Relaxed structures: I41/a SrZnF4(001) on P31c Si3N4(10-10)

3 cells of SrZnF4(001) on 2 of Si3N4(10-10), with [100] along [0001]; the film is strained by +3.5% and −4.9% in the plane and +1.1% along its normal. The learned potential PET-MAD placed the film on the substrate, for up to three pairs of terminations. DFT then relaxed up to 6 Å on each side of the interface, with the rest of the substrate held and the rest of the film rigid, and the same atoms of each slab alone.

The interface (84 F, 96 N, 72 Si, 21 Sr and 21 Zn atoms), relaxed in r2SCAN+rVV10:
294
Lattice="5.6136 0 0 0 15.4883 0 0 0 53.76" pbc="T T F"
N 0.843 6.242 6.618
N 0.843 13.987 6.618
N 1.518 1.291 6.802
N 1.518 9.035 6.802
N 2.784 3.973 7.199
N 2.784 11.717 7.199
Si 0.678 0.008 7.309
Si 0.678 7.752 7.309
Si 1.839 5.329 7.501
Si 1.839 13.073 7.501
Si 1.753 2.566 7.811
Si 1.753 10.31 7.811
Si 4.159 3.574 8.469
Si 4.159 11.318 8.469
N 0.137 2.799 8.706
N 0.137 10.543 8.706
N 5.445 0 8.852
N 5.445 7.744 8.852
N 3.015 2.407 9.008
N 3.015 10.151 9.008
N 1.544 5.553 9.175
N 1.544 13.297 9.175
N 4.273 5.07 9.373
N 4.273 12.814 9.373
Si 5.596 6.179 9.629
Si 5.596 13.924 9.629
Si 5.58 1.431 9.897
Si 5.58 9.175 9.897
Si 2.796 5.232 10.292
Si 2.796 12.976 10.292
Si 2.785 2.238 10.658
Si 2.785 9.982 10.658
N 1.443 1.181 10.871
N 1.443 8.926 10.871
N 4.348 1.651 11.158
N 4.348 9.395 11.158
N 2.494 3.848 11.262
N 0.181 6.541 11.316
N 2.494 11.592 11.262
N 0.181 14.285 11.316
N 2.994 6.516 11.411
N 2.994 14.26 11.411
Si 1.587 7.454 11.773
Si 1.587 15.198 11.773
Si 4.447 6.429 12.358
Si 4.447 14.173 12.358
Si 4.447 1.629 12.902
Si 2.806 4.094 12.93
Si 4.447 9.373 12.902
Si 2.806 11.838 12.93
N 4.337 4.9 13.175
N 4.337 12.644 13.175
N 1.644 0 13.48
N 4.45 0 13.48
N 0.218 2.452 13.501
N 3.025 2.452 13.459
N 1.644 7.744 13.48
N 4.45 7.744 13.48
N 0.218 10.196 13.501
N 3.025 10.196 13.459
N 1.53 4.9 13.785
N 1.53 12.644 13.785
Si 5.612 4.094 14.029
Si 5.612 11.838 14.029
Si 1.64 1.629 14.058
Si 1.64 9.373 14.058
Si 1.64 6.429 14.601
Si 1.64 14.173 14.601
Si 4.447 7.431 15.179
Si 4.447 15.175 15.179
N 0.218 6.5 15.593
N 3.025 6.536 15.614
N 0.218 14.244 15.593
N 3.025 14.281 15.614
N 5.298 3.872 15.715
N 5.298 11.616 15.715
N 1.53 1.687 15.791
N 1.53 9.431 15.791
N 4.337 1.158 16.096
N 4.337 8.902 16.096
Si 5.612 2.301 16.366
Si 5.612 10.045 16.366
Si 5.612 5.221 16.75
Si 5.612 12.966 16.75
Si 2.806 1.349 16.916
Si 2.806 9.093 16.916
Si 2.806 6.173 17.3
Si 2.806 13.917 17.3
N 1.53 5.03 17.57
N 1.53 12.774 17.57
N 4.337 5.559 17.875
N 4.337 13.303 17.875
N 2.491 0 17.951
N 2.491 7.744 17.951
N 3.025 2.628 18.073
N 0.218 2.664 18.052
N 0.218 10.409 18.052
N 3.025 10.372 18.073
Si 1.64 3.558 18.487
Si 1.64 11.303 18.487
Si 4.447 2.557 19.065
Si 4.447 10.301 19.065
Si 2.806 0.222 19.637
Si 4.447 5.501 19.608
Si 2.806 7.966 19.637
Si 4.447 13.245 19.608
N 4.337 1.028 19.881
N 4.337 8.772 19.881
N 1.644 3.872 20.186
N 4.45 3.872 20.186
N 0.218 6.324 20.207
N 3.025 6.324 20.165
N 1.644 11.616 20.186
N 4.45 11.616 20.186
N 0.218 14.068 20.207
N 3.025 14.068 20.165
N 1.53 1.028 20.491
N 1.53 8.772 20.491
Si 5.612 0.222 20.736
Si 5.612 7.966 20.736
Si 1.64 5.501 20.765
Si 1.64 13.245 20.765
Si 1.622 2.559 21.295
Si 1.642 10.303 21.303
Si 4.434 3.569 21.884
Si 4.45 11.306 21.88
N 0.201 2.623 22.3
N 3.005 2.665 22.299
N 0.218 10.376 22.283
N 3.016 10.436 22.324
N 5.297 7.746 22.411
N 5.313 15.473 22.438
N 1.516 5.554 22.496
N 1.559 13.291 22.521
N 4.327 5.035 22.791
N 4.358 12.775 22.793
Si 5.598 6.178 23.086
Si 0.018 13.893 23.095
Si 0.005 9.096 23.431
Si 5.581 1.35 23.454
Si 2.807 5.261 23.621
Si 2.86 12.977 23.655
Si 2.743 2.354 23.97
Si 2.827 10.063 24.005
N 1.489 1.177 24.316
N 1.532 8.944 24.264
N 4.278 1.735 24.548
N 4.353 9.447 24.542
N 2.493 3.9 24.653
N 3.034 6.583 24.702
N 2.648 11.628 24.737
N 0.191 6.577 24.759
N 0.242 14.202 24.799
N 3.095 14.305 24.756
Si 1.63 7.436 25.095
Si 1.653 15.133 25.109
Si 4.399 6.488 25.834
Si 4.477 14.252 25.887
Si 4.146 1.516 26.229
Si 4.504 9.34 26.247
Si 2.989 4.119 26.299
Si 2.996 11.747 26.43
F 0.347 10.03 26.57
N 4.291 5.057 26.667
F 1.649 7.642 26.701
F 1.762 15.349 26.723
N 4.663 0.127 26.888
N 4.502 7.803 26.931
N 4.162 12.916 26.938
N 3.135 2.555 27.002
F 1.677 4.753 27.033
N 3.334 10.234 27.091
F 1.601 12.36 27.053
Zn 3.268 8.531 28.349
F 0.054 3.076 28.405
Sr 0.218 5.798 28.607
Sr 0.322 11.13 28.703
Zn 3.673 13.573 28.67
Sr 0.678 0.875 28.773
Zn 3.741 3.09 28.782
F 2.182 7.405 29.452
F 2.341 12.471 29.607
F 4.198 15.029 29.732
F 3.945 4.702 29.761
F 4.219 9.689 29.78
F 2.431 2.134 29.864
F 4.99 12.535 30.428
F 5.035 7.178 30.52
F 1.248 9.95 30.574
F 1.386 14.955 30.582
F 5.127 1.968 30.71
F 1.167 4.806 30.656
Sr 3.088 6.042 31.518
Zn 0.28 8.555 31.507
Sr 3.166 11.084 31.538
Sr 3.194 0.79 31.642
Zn 0.367 13.732 31.634
Zn 0.346 3.425 31.669
F 1.713 7.769 32.539
F 4.479 4.239 32.586
F 4.559 9.398 32.612
F 1.754 12.829 32.571
F 4.582 14.529 32.636
F 1.711 2.505 32.661
F 4.525 1.643 33.474
F 1.744 5.123 33.469
F 4.525 6.806 33.474
F 1.744 10.286 33.469
F 4.525 11.969 33.474
F 1.744 15.449 33.469
Zn 0.332 0.805 34.451
Sr 3.138 3.386 34.512
Zn 0.332 5.968 34.451
Sr 3.138 8.549 34.512
Zn 0.332 11.131 34.451
Sr 3.138 13.712 34.512
F 1.276 2.099 35.505
F 5.004 4.67 35.503
F 1.276 7.262 35.505
F 5.004 9.833 35.503
F 1.276 12.425 35.505
F 5.004 14.996 35.503
F 4.083 2.098 36.401
F 2.196 4.672 36.402
F 4.083 7.261 36.401
F 2.196 9.835 36.402
F 4.083 12.424 36.401
F 2.196 14.998 36.402
Sr 0.332 3.388 37.394
Sr 0.332 8.55 37.394
Sr 0.332 13.713 37.394
Zn 3.139 0.806 37.455
Zn 3.139 5.969 37.455
Zn 3.139 11.132 37.455
F 1.718 1.644 38.432
F 4.551 5.124 38.437
F 1.718 6.806 38.432
F 4.551 10.286 38.437
F 1.718 11.969 38.432
F 4.551 15.449 38.437
F 4.551 2.542 39.308
F 1.718 4.225 39.313
F 4.551 7.704 39.308
F 1.718 9.387 39.313
F 4.551 12.867 39.308
F 1.718 14.55 39.313
Zn 3.139 3.387 40.29
Zn 3.139 8.549 40.29
Zn 3.139 13.712 40.29
Sr 0.331 0.805 40.35
Sr 0.331 5.967 40.35
Sr 0.331 11.13 40.35
F 2.197 2.089 41.342
F 4.082 4.681 41.344
F 2.197 7.252 41.342
F 4.082 9.843 41.344
F 2.197 12.414 41.342
F 4.082 15.006 41.344
F 5.029 2.067 42.274
F 1.251 4.703 42.273
F 5.029 7.23 42.274
F 1.251 9.866 42.273
F 5.029 12.393 42.274
F 1.251 15.028 42.273
Sr 3.137 0.805 43.237
Sr 3.137 5.968 43.237
Sr 3.137 11.131 43.237
Zn 0.331 3.389 43.326
Zn 0.331 8.552 43.326
Zn 0.331 13.714 43.326
F 1.771 2.539 44.255
F 4.497 4.229 44.253
F 1.771 7.702 44.255
F 4.497 9.392 44.253
F 1.771 12.865 44.255
F 4.497 14.555 44.253
F 4.53 1.687 45.199
F 1.732 5.076 45.191
F 4.53 6.85 45.199
F 1.732 10.239 45.191
F 4.53 12.012 45.199
F 1.732 15.402 45.191
Zn 0.329 0.803 46.19
Sr 3.133 3.386 46.185
Zn 0.329 5.965 46.19
Sr 3.133 8.549 46.185
Zn 0.329 11.128 46.19
Sr 3.133 13.711 46.185
F 1.427 2.021 47.13
F 4.852 4.741 47.127
F 1.427 7.184 47.13
F 4.852 9.904 47.127
F 1.427 12.347 47.13
F 4.852 15.066 47.127

The strained slab of I41/a SrZnF4(001) alone (84 F, 21 Sr and 21 Zn atoms), relaxed in r2SCAN+rVV10:
126
Lattice="5.6136 0 0 0 15.4883 0 0 0 33.6" pbc="T T F"
F 4.478 2.384 7.074
F 1.786 4.363 7.074
F 4.481 7.551 7.075
F 1.793 9.532 7.074
F 4.483 12.715 7.076
F 1.793 14.696 7.074
Zn 3.133 3.376 7.94
Zn 3.135 8.541 7.941
Zn 3.135 13.704 7.94
Sr 0.328 0.796 8.082
Sr 0.328 5.957 8.082
Sr 0.329 11.12 8.082
F 2.191 2.055 8.996
F 4.084 4.694 8.989
F 2.192 7.217 8.991
F 4.088 9.855 8.993
F 2.193 12.38 8.991
F 4.088 15.018 8.994
F 5.047 2.04 10.009
F 1.233 4.701 10.004
F 5.048 7.202 10.009
F 1.236 9.862 10.003
F 5.05 12.363 10.01
F 1.235 15.025 10.003
Sr 3.135 0.792 10.926
Sr 3.135 5.955 10.925
Sr 3.135 11.118 10.925
Zn 0.331 3.374 11.048
Zn 0.331 8.538 11.047
Zn 0.331 13.701 11.047
F 1.756 2.519 11.992
F 4.508 4.219 11.983
F 1.757 7.683 11.99
F 4.51 9.383 11.985
F 1.757 12.846 11.99
F 4.51 14.545 11.985
F 4.523 1.63 12.87
F 1.743 5.11 12.865
F 4.523 6.793 12.87
F 1.743 10.272 12.865
F 4.523 11.955 12.87
F 1.743 15.435 12.865
Zn 0.33 0.792 13.847
Zn 0.33 5.955 13.847
Zn 0.33 11.117 13.847
Sr 3.136 3.373 13.908
Sr 3.136 8.535 13.908
Sr 3.136 13.698 13.908
F 1.274 2.086 14.901
F 5.002 4.657 14.899
F 1.274 7.249 14.901
F 5.002 9.82 14.899
F 1.274 12.411 14.901
F 5.002 14.982 14.899
F 4.082 2.085 15.796
F 2.195 4.659 15.798
F 4.082 7.247 15.796
F 2.195 9.821 15.798
F 4.082 12.41 15.796
F 2.195 14.984 15.798
Sr 0.33 3.374 16.79
Sr 0.33 8.537 16.79
Sr 0.33 13.7 16.79
Zn 3.137 0.793 16.851
Zn 3.137 5.955 16.851
Zn 3.137 11.118 16.851
F 1.716 1.63 17.828
F 4.549 5.11 17.833
F 1.716 6.793 17.828
F 4.549 10.273 17.833
F 1.716 11.956 17.828
F 4.549 15.436 17.833
F 4.549 2.528 18.703
F 1.716 4.211 18.709
F 4.549 7.691 18.703
F 1.716 9.374 18.709
F 4.549 12.854 18.703
F 1.716 14.537 18.709
Sr 0.329 0.791 19.746
Zn 3.137 3.373 19.686
Sr 0.329 5.954 19.746
Zn 3.137 8.536 19.686
Sr 0.329 11.117 19.746
Zn 3.137 13.699 19.686
F 2.195 2.075 20.738
F 4.081 4.667 20.74
F 2.195 7.238 20.738
F 4.081 9.83 20.74
F 2.195 12.401 20.738
F 4.081 14.993 20.74
F 5.027 2.054 21.67
F 1.249 4.689 21.669
F 5.027 7.217 21.67
F 1.249 9.852 21.669
F 5.027 12.38 21.67
F 1.249 15.015 21.669
Sr 3.135 0.792 22.633
Sr 3.135 5.955 22.633
Sr 3.135 11.117 22.633
Zn 0.329 3.375 22.722
Zn 0.329 8.538 22.722
Zn 0.329 13.701 22.722
F 4.495 4.216 23.648
F 4.495 9.379 23.648
F 4.495 14.542 23.648
F 1.769 2.526 23.651
F 1.769 7.688 23.651
F 1.769 12.851 23.651
F 4.528 1.674 24.595
F 1.73 5.063 24.587
F 4.528 6.836 24.595
F 1.73 10.226 24.587
F 4.528 11.999 24.595
F 1.73 15.388 24.587
Zn 0.327 0.789 25.586
Sr 3.132 3.373 25.581
Zn 0.327 5.952 25.586
Sr 3.132 8.535 25.581
Zn 0.327 11.115 25.586
Sr 3.132 13.698 25.581
F 1.425 2.008 26.526
F 4.85 4.728 26.523
F 1.425 7.171 26.526
F 4.85 9.89 26.523
F 1.425 12.333 26.526
F 4.85 15.053 26.523

The interface (84 F, 96 N, 72 Si, 21 Sr and 21 Zn atoms), relaxed in r2SCAN+rVV10:
294
Lattice="5.6136 0 0 0 15.4883 0 0 0 53.76" pbc="T T F"
Si 5.57 0.753 6.833
Si 5.57 8.497 6.833
N 1.598 1.053 6.975
N 1.598 8.797 6.975
N 2.188 3.832 7.11
N 2.188 11.576 7.11
N 4.275 1.631 7.305
N 0.08 6.882 7.325
N 4.275 9.376 7.305
N 0.08 14.626 7.325
Si 2.639 2.337 7.457
Si 2.639 10.081 7.457
N 2.951 6.314 7.682
N 2.951 14.058 7.682
Si 1.681 7.311 7.936
Si 1.681 15.055 7.936
Si 2.659 4.718 8.425
Si 4.455 6.425 8.444
Si 2.659 12.462 8.425
Si 4.455 14.169 8.444
Si 4.406 1.581 9.124
N 4.346 4.861 9.121
Si 4.406 9.325 9.124
N 4.346 12.605 9.121
N 2.893 2.305 9.274
N 2.893 10.049 9.274
N 0.167 2.429 9.613
N 1.585 7.73 9.605
N 4.462 7.704 9.619
N 0.167 10.174 9.613
N 4.462 15.448 9.619
N 1.585 15.474 9.605
N 1.467 4.974 9.739
N 1.467 12.718 9.739
Si 1.6 1.611 10.136
Si 5.582 4.106 10.05
Si 1.6 9.356 10.136
Si 5.582 11.85 10.05
Si 1.617 6.413 10.689
Si 1.617 14.157 10.689
Si 4.442 7.4 11.291
Si 4.442 15.145 11.291
N 0.223 6.506 11.71
N 3.018 6.502 11.687
N 0.223 14.25 11.71
N 3.018 14.246 11.687
N 5.298 3.872 11.782
N 5.298 11.616 11.782
N 1.53 1.687 11.858
N 1.53 9.431 11.858
N 4.337 1.158 12.163
N 4.337 8.902 12.163
Si 5.612 2.301 12.433
Si 5.612 10.045 12.433
Si 5.612 5.221 12.817
Si 5.612 12.966 12.817
Si 2.806 1.349 12.983
Si 2.806 9.093 12.983
Si 2.806 6.173 13.367
Si 2.806 13.917 13.367
N 1.53 5.03 13.637
N 1.53 12.774 13.637
N 4.337 5.559 13.943
N 4.337 13.303 13.943
N 2.491 0 14.018
N 2.491 7.744 14.018
N 3.025 2.628 14.141
N 0.218 2.664 14.12
N 0.218 10.409 14.12
N 3.025 10.372 14.141
Si 1.64 3.558 14.554
Si 1.64 11.303 14.554
Si 4.447 2.557 15.132
Si 4.447 10.301 15.132
Si 2.806 0.222 15.704
Si 4.447 5.501 15.675
Si 2.806 7.966 15.704
Si 4.447 13.245 15.675
N 4.337 1.028 15.948
N 4.337 8.772 15.948
N 3.025 6.324 16.233
N 3.025 14.068 16.233
N 1.644 3.872 16.253
N 4.45 3.872 16.253
N 0.218 6.324 16.274
N 1.644 11.616 16.253
N 4.45 11.616 16.253
N 0.218 14.068 16.274
N 1.53 1.028 16.559
N 1.53 8.772 16.559
Si 5.612 0.222 16.803
Si 1.64 5.501 16.832
Si 5.612 7.966 16.803
Si 1.64 13.245 16.832
Si 1.64 2.557 17.375
Si 1.64 10.301 17.375
Si 4.447 3.558 17.953
Si 4.447 11.303 17.953
N 0.218 2.628 18.366
N 3.025 2.664 18.387
N 0.218 10.372 18.366
N 3.025 10.409 18.387
N 5.298 0 18.489
N 5.298 7.744 18.489
N 1.53 5.559 18.564
N 1.53 13.303 18.564
N 4.337 5.03 18.869
N 4.337 12.774 18.869
Si 5.612 6.173 19.14
Si 5.612 13.917 19.14
Si 5.612 1.349 19.524
Si 5.612 9.093 19.524
Si 2.806 5.221 19.69
Si 2.806 12.966 19.69
Si 2.806 2.301 20.074
Si 2.806 10.045 20.074
N 1.53 1.158 20.344
N 1.53 8.902 20.344
N 4.342 9.447 20.644
N 4.35 1.706 20.658
N 2.514 3.886 20.746
N 2.504 11.617 20.747
N 0.228 6.517 20.827
N 3.036 6.512 20.817
N 3.031 14.231 20.841
N 0.21 14.258 20.822
Si 1.65 7.428 21.232
Si 1.636 15.144 21.251
Si 4.44 6.463 21.82
Si 4.446 14.138 21.858
Si 4.381 1.582 22.387
Si 2.817 4.094 22.443
Si 4.468 9.442 22.373
Si 2.804 11.863 22.456
N 4.343 12.64 22.735
N 4.293 5.005 22.774
N 2.96 2.435 22.895
N 1.696 7.744 22.916
N 4.466 7.802 22.907
N 1.601 15.465 22.921
N 0.231 10.237 23.002
N 3.032 10.208 22.968
N 4.378 15.45 22.952
N 0.045 2.389 23.232
Si 1.583 1.599 23.437
N 1.595 4.865 23.389
N 1.563 12.649 23.361
Si 1.632 9.375 23.473
Si 0.002 11.888 23.718
Si 5.541 4.677 23.974
Si 1.7 6.449 24.057
Si 1.532 14.198 24.158
Si 4.564 7.381 24.555
Si 4.418 15.049 24.67
N 0.177 6.289 24.799
Si 5.375 2.259 25.012
N 0.135 14.186 25.054
N 1.414 1.695 25.183
N 3.001 6.747 25.205
N 1.518 9.206 25.249
N 5.336 11.503 25.338
N 2.809 14.638 25.259
N 5.027 3.844 25.403
N 4.244 1.132 25.508
N 4.437 8.725 25.656
Si 0.025 9.979 25.805
Si 2.626 0.762 25.891
Si 2.795 8.36 25.955
Zn 3.744 5.041 26.278
Sr 0.457 12.986 27.31
F 2.441 11.495 27.449
F 2.339 0.911 27.482
F 2.457 4.306 27.503
F 2.527 8.131 27.527
F 0.146 10.006 27.458
F 5.037 5.66 27.699
F 5.134 15.094 27.809
Sr 0.363 3.432 28.237
Sr 0.175 7.798 28.609
Zn 3.785 0.203 28.94
Zn 3.002 10.939 29.142
F 4.159 2.077 29.267
F 2.336 14.56 29.367
F 4.423 12.198 29.47
F 1.875 9.446 29.667
F 4.651 9.643 30.088
F 1.38 2.021 30.191
F 4.437 6.775 30.164
F 1.562 11.969 30.228
F 1.5 6.742 30.273
F 5.316 4.214 30.44
F 4.869 15.062 30.546
Zn 0.264 10.834 31.136
Sr 3.222 3.226 31.291
Sr 3.162 13.478 31.339
Zn 0.454 0.824 31.389
Zn 0.223 5.803 31.432
Sr 3.077 8.224 31.436
F 4.521 11.663 32.242
F 1.781 4.92 32.295
F 1.576 10.041 32.334
F 1.805 15.301 32.28
F 4.584 1.544 32.393
F 4.666 6.649 32.68
F 1.693 2.328 33.24
F 4.473 4.01 33.245
F 1.693 7.49 33.24
F 4.473 9.173 33.245
F 1.693 12.653 33.24
F 4.473 14.336 33.245
Zn 0.281 3.172 34.222
Zn 0.281 8.335 34.222
Zn 0.281 13.498 34.222
Sr 3.086 0.591 34.283
Sr 3.086 5.753 34.283
Sr 3.086 10.916 34.283
F 4.952 1.875 35.275
F 1.224 4.466 35.276
F 4.952 7.038 35.275
F 1.224 9.629 35.276
F 4.952 12.2 35.275
F 1.224 14.792 35.276
F 2.145 1.877 36.173
F 4.032 4.465 36.172
F 2.145 7.039 36.173
F 4.032 9.628 36.172
F 2.145 12.202 36.173
F 4.032 14.791 36.172
Sr 0.28 0.592 37.166
Zn 3.088 3.173 37.226
Sr 0.28 5.755 37.166
Zn 3.088 8.336 37.226
Sr 0.28 10.918 37.166
Zn 3.088 13.499 37.226
F 4.5 2.328 38.208
F 1.666 4.011 38.203
F 4.5 7.491 38.208
F 1.666 9.174 38.203
F 4.5 12.654 38.208
F 1.666 14.336 38.203
F 1.667 1.429 39.084
F 4.5 4.909 39.079
F 1.667 6.592 39.084
F 4.5 10.072 39.079
F 1.667 11.755 39.084
F 4.5 15.234 39.079
Zn 3.088 0.591 40.061
Sr 0.28 3.172 40.122
Zn 3.088 5.754 40.061
Sr 0.28 8.335 40.122
Zn 3.088 10.917 40.061
Sr 0.28 13.498 40.122
F 4.031 1.885 41.115
F 2.146 4.456 41.113
F 4.031 7.048 41.115
F 2.146 9.619 41.113
F 4.031 12.211 41.115
F 2.146 14.782 41.113
F 1.199 1.907 42.044
F 4.978 4.435 42.045
F 1.199 7.07 42.044
F 4.978 9.597 42.045
F 1.199 12.233 42.044
F 4.978 14.76 42.045
Sr 3.086 3.172 43.008
Sr 3.086 8.335 43.008
Sr 3.086 13.498 43.008
Zn 0.28 0.593 43.097
Zn 0.28 5.756 43.097
Zn 0.28 10.919 43.097
F 4.446 1.434 44.024
F 1.72 4.906 44.026
F 4.446 6.596 44.024
F 1.72 10.069 44.026
F 4.446 11.759 44.024
F 1.72 15.232 44.026
F 1.681 2.281 44.962
F 4.479 4.054 44.97
F 1.681 7.444 44.962
F 4.479 9.217 44.97
F 1.681 12.606 44.962
F 4.479 14.38 44.97
Sr 3.082 0.59 45.956
Zn 0.278 3.17 45.961
Sr 3.082 5.753 45.956
Zn 0.278 8.333 45.961
Sr 3.082 10.916 45.956
Zn 0.278 13.495 45.961
F 4.8 1.945 46.898
F 1.375 4.388 46.902
F 4.8 7.108 46.898
F 1.375 9.551 46.902
F 4.8 12.271 46.898
F 1.375 14.714 46.902
